Relaxed surfaces of MnRu2O6 (P42/mnm)

Miller indices refer to the conventional cell with roughly a = 4.5 Å, c = 9.1 Å. A slab's termination, or an adsorbate's site, needn't be the most stable one. Unless it was free, the lattice is the bulk crystal's, which may come from another functional.

A (110) slab (8 Mn, 48 O and 16 Ru atoms), relaxed in r2SCAN:
72
Lattice="6.3347 0 0 0 9.0819 0 0 0 26.4279" pbc="T T F"
O 0 0.02 7.211
O 0 3.066 7.172
O 0 6.003 7.237
Ru 0 1.541 8.276
O 1.963 1.486 8.284
O 4.372 1.486 8.284
Mn 0 4.539 8.327
O 1.95 4.536 8.367
O 4.384 4.536 8.367
Ru 0 7.533 8.377
O 1.962 7.607 8.353
O 4.372 7.607 8.353
Mn 3.167 0.012 8.474
Ru 3.167 3.015 8.577
Ru 3.167 6.083 8.591
O 0 3.02 9.647
O 0 6.02 9.64
O 0 0.045 9.671
O 3.167 3.054 10.425
O 3.167 6.024 10.437
O 3.167 0.008 10.458
Mn 0 0.026 11.549
O 1.232 1.467 11.624
O 5.103 1.467 11.624
Ru 0 3.023 11.553
O 1.263 4.54 11.597
O 5.072 4.54 11.597
Ru 0 6.072 11.574
O 1.219 7.614 11.603
O 5.116 7.614 11.603
Ru 3.167 1.506 11.679
Mn 3.167 4.52 11.722
Ru 3.167 7.572 11.672
O 3.167 0.001 12.937
O 3.167 3.082 12.917
O 3.167 6.011 12.891
O 0 0.001 13.491
O 0 3.082 13.511
O 0 6.011 13.537
Ru 0 1.506 14.749
Mn 0 4.52 14.706
O 1.936 1.467 14.804
O 4.399 1.467 14.804
O 1.904 4.54 14.831
O 4.431 4.54 14.831
Ru 0 7.572 14.756
O 1.948 7.614 14.825
O 4.386 7.614 14.825
Mn 3.167 0.026 14.879
Ru 3.167 3.023 14.875
Ru 3.167 6.072 14.854
O 0 0.008 15.969
O 0 3.054 16.003
O 0 6.024 15.99
O 3.167 0.045 16.757
O 3.167 3.02 16.781
O 3.167 6.02 16.788
Ru 0 6.083 17.837
Ru 0 3.015 17.851
Mn 0 0.012 17.954
O 1.205 1.486 18.144
O 5.13 1.486 18.144
O 1.217 4.536 18.061
Mn 3.167 4.539 18.101
O 5.118 4.536 18.061
Ru 3.167 7.533 18.051
O 1.205 7.607 18.075
O 5.13 7.607 18.075
Ru 3.167 1.541 18.151
O 3.167 0.02 19.217
O 3.167 6.003 19.191
O 3.167 3.066 19.255

A (101) slab (6 Mn, 36 O and 12 Ru atoms), relaxed in r2SCAN:
54
Lattice="4.4793 0 0 0 10.1264 0 0 0 25.3101" pbc="T T F"
O 2.562 0.697 5.783
O 0.671 5.822 5.814
Ru 0.473 5 7.247
Ru 2.868 10.063 7.228
O 4.039 3.442 7.26
O 3.852 8.546 7.285
O 1.933 4.638 8.394
O 1.442 9.7 8.418
O 3.608 1.147 8.56
Mn 2.801 2.887 8.593
O 4.231 6.209 8.581
Mn 0.536 7.974 8.624
O 1.395 2.357 9.717
O 1.96 7.427 9.716
Ru 0.551 0.608 9.89
Ru 2.809 5.65 9.895
O 3.711 3.948 10.048
O 4.119 9.021 10.068
O 1.89 0.069 11.166
O 1.454 5.125 11.17
Ru 2.786 8.407 11.236
O 4.131 1.592 11.331
Ru 0.576 3.364 11.259
O 3.7 6.653 11.336
O 1.966 2.675 12.444
O 1.398 7.75 12.43
Mn 2.801 0.961 12.568
Mn 0.561 6.072 12.597
O 4.205 4.358 12.721
O 3.638 9.41 12.734
O 1.46 0.38 13.829
O 1.892 5.441 13.834
Ru 2.815 3.669 13.906
Ru 0.547 8.752 13.929
O 3.694 1.908 13.995
O 4.13 6.964 13.999
O 1.471 3.085 15.117
O 1.879 8.138 15.097
Ru 0.569 1.383 15.27
Ru 2.79 6.425 15.275
O 3.634 4.676 15.448
O 4.199 9.733 15.449
Mn 2.775 9.186 16.541
O 1.992 0.825 16.583
Mn 0.561 4.146 16.572
O 1.368 5.886 16.606
O 3.682 7.46 16.747
O 4.173 2.395 16.771
Ru 2.712 2.033 17.918
O 1.8 3.591 17.905
Ru 0.629 7.097 17.936
O 1.612 8.613 17.88
O 2.909 1.211 19.351
O 0.322 6.337 19.382

A (100) slab (6 Mn, 36 O and 12 Ru atoms), relaxed in r2SCAN:
54
Lattice="4.4793 0 0 0 9.0819 0 0 0 27.3902" pbc="T T F"
O 1.532 3.012 7.082
O 1.573 6.053 7.107
O 1.592 9.077 7.111
Mn 2.232 4.538 8.025
Ru 2.149 1.552 8.059
Ru 2.169 7.536 8.066
O 3.224 3.05 8.815
O 3.187 6.035 8.848
O 3.221 0.013 8.865
O 0.928 1.496 9.485
O 0.883 4.531 9.474
O 0.894 7.572 9.487
Ru 4.46 3.035 10.306
Ru 4.453 6.045 10.328
Mn 4.422 0.012 10.351
O 3.519 1.512 11.172
O 3.513 4.522 11.18
O 3.538 7.579 11.166
O 1.292 3.083 11.733
O 1.305 5.993 11.741
O 1.282 9.08 11.699
Ru 2.196 1.518 12.559
Mn 2.19 4.512 12.588
Ru 2.194 7.538 12.569
O 3.076 3.072 13.436
O 3.072 6.004 13.422
O 3.097 9.078 13.428
O 0.836 1.464 13.953
O 0.857 4.539 13.961
O 0.833 7.612 13.967
Mn 4.43 0.024 14.801
Ru 4.436 3.018 14.831
Ru 4.433 6.079 14.82
O 3.544 7.624 15.648
O 3.531 1.453 15.656
O 3.522 4.538 15.69
O 1.272 0.014 16.21
O 1.279 3.024 16.218
O 1.298 6.038 16.224
Mn 2.182 4.524 17.038
Ru 2.221 1.501 17.084
Ru 2.212 7.572 17.061
O 3.123 0.005 17.915
O 3.168 3.039 17.905
O 3.133 6.046 17.903
O 0.982 4.524 18.525
O 0.947 7.583 18.542
O 0.984 1.486 18.575
Ru 4.388 2.984 19.331
Ru 4.408 6.082 19.324
Mn 4.471 9.08 19.365
O 3.77 1.525 20.308
O 3.831 4.541 20.278
O 3.813 7.564 20.283

A (103) slab (10 Mn, 60 O and 20 Ru atoms), relaxed in r2SCAN:
90
Lattice="4.4793 0 0 0 16.2191 0 0 0 26.0681" pbc="T T F"
O 3.606 3.574 7.225
O 3.108 11.687 7.241
O 3.124 0.837 7.307
O 3.178 6.281 7.34
O 3.581 8.95 7.285
O 3.585 14.416 7.273
Ru 2.43 2.411 8.006
Ru 4.298 10.531 8.002
Mn 2.258 13.16 7.994
Mn 4.416 5.071 8.058
Ru 2.372 7.751 8.056
Ru 4.339 15.848 8.083
O 1.355 3.973 8.743
O 0.885 6.628 8.741
O 0.87 12.087 8.744
O 0.871 1.277 8.792
O 1.356 9.389 8.806
O 1.362 14.734 8.758
O 3.138 2.518 9.761
O 3.565 5.209 9.835
O 3.099 7.939 9.79
O 3.595 10.623 9.765
O 3.144 13.326 9.826
O 3.62 16.058 9.811
Mn 0.075 1.387 10.507
Ru 2.226 4.093 10.517
Ru 0.016 6.768 10.524
Mn 2.173 9.498 10.478
Ru 0.014 12.219 10.546
Ru 2.226 14.852 10.53
O 1.369 0.274 11.278
O 0.861 2.916 11.251
O 1.356 5.666 11.347
O 0.875 8.37 11.268
O 1.389 11.022 11.253
O 0.872 13.772 11.358
O 3.621 1.472 12.212
O 3.099 9.589 12.219
O 3.088 4.211 12.326
O 3.599 6.893 12.268
O 3.638 12.332 12.32
O 3.118 15.005 12.282
Ru 2.238 0.384 13.033
Ru 4.477 3.051 13.036
Mn 2.241 5.76 13.006
Ru 0.001 8.499 13.044
Ru 2.24 11.156 13.024
Mn 0.002 13.894 13.063
O 1.398 7.322 13.748
O 0.848 15.443 13.742
O 0.878 4.649 13.786
O 0.86 10.065 13.849
O 1.359 12.761 13.8
O 1.381 1.964 13.856
O 3.112 5.882 14.71
O 3.596 13.988 14.722
O 3.1 0.519 14.817
O 3.608 3.161 14.79
O 3.628 8.633 14.815
O 3.114 11.284 14.801
Ru 4.466 4.802 15.539
Ru 2.254 7.435 15.522
Ru 2.256 12.886 15.544
Mn 2.315 2.048 15.561
Mn 4.412 10.156 15.59
Ru 4.466 15.561 15.551
O 0.905 6.329 16.243
O 1.325 14.446 16.233
O 0.899 0.918 16.307
O 1.38 3.596 16.257
O 1.355 9.031 16.303
O 0.859 11.716 16.279
O 3.11 2.158 17.277
O 3.602 4.92 17.311
O 3.11 7.568 17.325
O 3.595 10.265 17.262
O 3.124 13.026 17.328
O 3.595 15.681 17.325
Ru 2.1 3.807 17.985
Ru 0.132 11.904 18.012
Mn 2.176 14.584 18.01
Ru 0.19 1.024 18.062
Mn 0.018 6.494 18.074
Ru 2.058 9.124 18.067
O 0.938 13.373 18.728
O 0.884 2.598 18.761
O 1.346 5.239 18.795
O 0.869 7.967 18.827
O 1.342 10.704 18.783
O 1.365 16.08 18.843
